Relaxed structures: Fm-3m Ni(111) on P63/mmc NiSb(0001)

7 cells of Ni(111) on 3 of NiSb(0001), with [12-3] along [1-100]; the film is strained by +4.5% and +4.5% in the plane and −4.9% along its normal. The learned potential PET-MAD placed the film on the substrate, for up to three pairs of terminations. DFT then relaxed up to 6 Å on each side of the interface, with the rest of the substrate held and the rest of the film rigid, and the same atoms of each slab alone.

The interface (57 Ni and 15 Sb atoms), relaxed in r2SCAN+rVV10:
72
Lattice="0 6.7807 0 -5.8722 -3.3903 0 0 0 35.84" pbc="T T F"
Sb -1.957 1.128 6.717
Sb -3.914 4.518 6.717
Sb 0 4.518 6.717
Ni -3.913 -0.001 7.935
Ni -5.87 3.389 7.935
Ni -1.956 3.389 7.935
Sb -5.87 -1.13 9.129
Sb -3.913 2.261 9.129
Sb -1.955 5.651 9.129
Ni -3.916 -0.001 10.475
Ni -0.001 -0.001 10.475
Ni -1.959 3.389 10.475
Sb -3.915 -2.26 11.721
Sb -1.957 1.13 11.721
Sb 0 4.52 11.721
Ni -3.915 0 12.996
Ni 0 0 12.996
Ni -1.957 3.39 12.996
Sb -1.904 5.65 14.193
Sb -0.035 2.318 14.305
Sb -3.945 2.203 14.42
Ni -3.792 -0.129 15.427
Ni -0.019 0.1 15.434
Ni -2.061 3.497 15.446
Sb -4.061 -2.15 16.973
Sb -1.665 0.356 17.297
Sb -0.73 3.869 17.468
Ni -2.844 2.498 17.622
Ni -5.282 2.572 17.636
Ni -4.155 0.289 17.732
Ni -4.838 -2.558 19.529
Ni -3.149 -0.65 19.642
Ni -1.517 1.378 19.589
Ni -4.044 1.817 19.624
Ni -2.337 3.761 19.628
Ni -0.717 5.682 19.601
Ni -5.649 -0.173 19.668
Ni -4.557 -1.139 21.546
Ni -0.386 0.37 21.509
Ni -2.904 0.835 21.542
Ni -3.739 3.258 21.546
Ni -5.422 1.334 21.553
Ni -1.216 2.784 21.559
Ni -2.051 5.186 21.559
Ni -1.769 -0.135 23.489
Ni -4.3 0.351 23.481
Ni -0.097 1.801 23.478
Ni -2.623 2.277 23.485
Ni -5.137 2.779 23.482
Ni -0.942 4.224 23.503
Ni -3.451 4.708 23.502
Ni -4.856 -2.556 25.448
Ni -3.178 -0.619 25.448
Ni -5.695 -0.134 25.448
Ni -1.5 1.319 25.448
Ni -4.017 1.803 25.448
Ni -2.339 3.74 25.448
Ni -0.661 5.678 25.448
Ni -4.576 -1.103 27.352
Ni -0.382 0.35 27.352
Ni -2.899 0.834 27.352
Ni -5.415 1.319 27.352
Ni -1.221 2.772 27.352
Ni -3.737 3.256 27.352
Ni -2.06 5.193 27.352
Ni -1.78 -0.134 29.256
Ni -4.297 0.35 29.256
Ni -0.102 1.803 29.256
Ni -2.619 2.287 29.256
Ni -5.136 2.772 29.256
Ni -0.941 4.225 29.256
Ni -3.458 4.709 29.256

The strained slab of Fm-3m Ni(111) alone (42 Ni atoms), relaxed in r2SCAN+rVV10:
42
Lattice="0 6.7807 0 -5.8722 -3.3903 0 0 0 23.04" pbc="T T F"
Ni -4.858 -2.552 6.649
Ni -3.181 -0.615 6.649
Ni -5.697 -0.13 6.649
Ni -1.503 1.323 6.649
Ni -4.019 1.807 6.649
Ni -2.342 3.744 6.649
Ni -0.664 5.682 6.649
Ni -4.577 -1.102 8.568
Ni -0.382 0.351 8.568
Ni -2.899 0.836 8.568
Ni -5.415 1.32 8.568
Ni -1.221 2.773 8.568
Ni -3.738 3.257 8.568
Ni -2.06 5.195 8.568
Ni -1.781 -0.132 10.516
Ni -4.298 0.352 10.516
Ni -0.104 1.806 10.516
Ni -2.62 2.29 10.516
Ni -5.137 2.774 10.516
Ni -0.943 4.227 10.516
Ni -3.459 4.712 10.516
Ni -4.858 -2.553 12.472
Ni -3.18 -0.616 12.472
Ni -5.697 -0.131 12.472
Ni -1.502 1.322 12.472
Ni -4.019 1.806 12.472
Ni -2.341 3.743 12.472
Ni -0.663 5.681 12.472
Ni -4.578 -1.1 14.376
Ni -0.384 0.353 14.376
Ni -2.9 0.837 14.376
Ni -5.417 1.322 14.376
Ni -1.223 2.775 14.376
Ni -3.739 3.259 14.376
Ni -2.062 5.196 14.376
Ni -1.782 -0.131 16.28
Ni -4.298 0.353 16.28
Ni -0.104 1.806 16.28
Ni -2.621 2.29 16.28
Ni -5.137 2.775 16.28
Ni -0.943 4.228 16.28
Ni -3.46 4.712 16.28

The interface (57 Ni and 15 Sb atoms), relaxed in r2SCAN+rVV10:
72
Lattice="0 6.7807 0 -5.8722 -3.3903 0 0 0 36" pbc="T T F"
Ni -3.918 -0.004 6.553
Ni -1.96 3.386 6.553
Ni -0.003 6.776 6.553
Sb -1.96 1.127 7.504
Sb -3.918 4.518 7.504
Sb -0.003 4.518 7.504
Ni -5.871 -3.39 8.964
Ni -3.913 0 8.964
Ni -1.956 3.39 8.964
Sb -5.87 -1.13 10.183
Sb -1.956 -1.129 10.183
Sb -3.913 2.261 10.183
Ni -3.915 0 11.46
Ni 0 0 11.46
Ni -1.957 3.39 11.46
Sb -3.915 -2.26 12.736
Sb -1.957 1.13 12.736
Sb 0 4.52 12.736
Ni -3.925 0.009 13.995
Ni -1.956 3.398 13.995
Ni -0.002 6.778 13.994
Sb -1.962 -1.118 15.285
Sb -3.921 2.268 15.292
Sb -0.005 2.268 15.288
Ni -3.893 0.004 16.541
Ni -0.001 0.024 16.542
Ni -1.966 3.383 16.537
Sb -0.009 4.52 17.698
Sb -1.938 1.138 17.827
Sb -3.895 4.528 17.78
Ni -4.088 -0.752 19.848
Ni -2.375 4.083 19.834
Ni -1.549 -0.296 19.912
Ni -3.255 1.657 19.93
Ni -0.716 2.141 19.905
Ni -4.918 3.566 19.884
Ni -5.746 1.171 20.047
Ni -2.969 0.198 21.837
Ni -0.438 0.679 21.838
Ni -2.107 2.636 21.834
Ni -3.788 4.56 21.796
Ni -5.465 -0.316 21.858
Ni -4.617 2.156 21.87
Ni -1.309 5.052 21.858
Ni -5.187 -1.755 23.783
Ni -2.695 -1.252 23.784
Ni -4.356 0.686 23.781
Ni -1.842 1.169 23.782
Ni -3.505 3.119 23.783
Ni -0.996 3.587 23.781
Ni -0.17 6.01 23.781
Ni -4.076 -0.771 25.741
Ni -1.559 -0.287 25.741
Ni -5.754 1.166 25.741
Ni -3.237 1.651 25.741
Ni -0.72 2.135 25.741
Ni -4.915 3.588 25.741
Ni -2.398 4.072 25.741
Ni -5.474 -0.287 27.646
Ni -2.957 0.198 27.646
Ni -0.441 0.682 27.646
Ni -4.635 2.135 27.646
Ni -2.118 2.619 27.646
Ni -3.796 4.557 27.646
Ni -1.28 5.041 27.646
Ni -5.194 -1.74 29.55
Ni -2.678 -1.255 29.55
Ni -4.355 0.682 29.55
Ni -1.839 1.166 29.55
Ni -3.517 3.104 29.55
Ni -1 3.588 29.55
Ni -0.161 6.01 29.55

The slab of P63/mmc NiSb(0001) alone (15 Ni and 15 Sb atoms), relaxed in r2SCAN+rVV10:
30
Lattice="0 6.7807 0 -5.8722 -3.3903 0 0 0 25.6" pbc="T T F"
Ni -3.918 -0.004 7.211
Ni -1.96 3.386 7.211
Ni -0.003 6.776 7.211
Sb -1.96 1.127 8.163
Sb -3.918 4.518 8.163
Sb -0.003 4.518 8.163
Ni -5.871 -3.39 9.623
Ni -3.913 0 9.623
Ni -1.956 3.39 9.623
Sb -5.87 -1.13 10.842
Sb -1.956 -1.129 10.842
Sb -3.913 2.261 10.842
Ni -3.915 0 12.119
Ni 0 0 12.119
Ni -1.957 3.39 12.119
Sb -3.915 -2.26 13.395
Sb -1.957 1.13 13.395
Sb 0 4.52 13.395
Ni -3.923 0.005 14.621
Ni -0.008 0.005 14.621
Ni -1.966 3.395 14.621
Sb -1.972 -1.121 16.044
Sb -3.93 2.269 16.044
Sb -0.015 2.269 16.044
Ni -3.929 0.009 17.179
Ni -0.014 0.009 17.179
Ni -1.972 3.399 17.179
Sb -3.927 -2.253 18.462
Sb -1.969 1.137 18.462
Sb -0.012 4.528 18.462
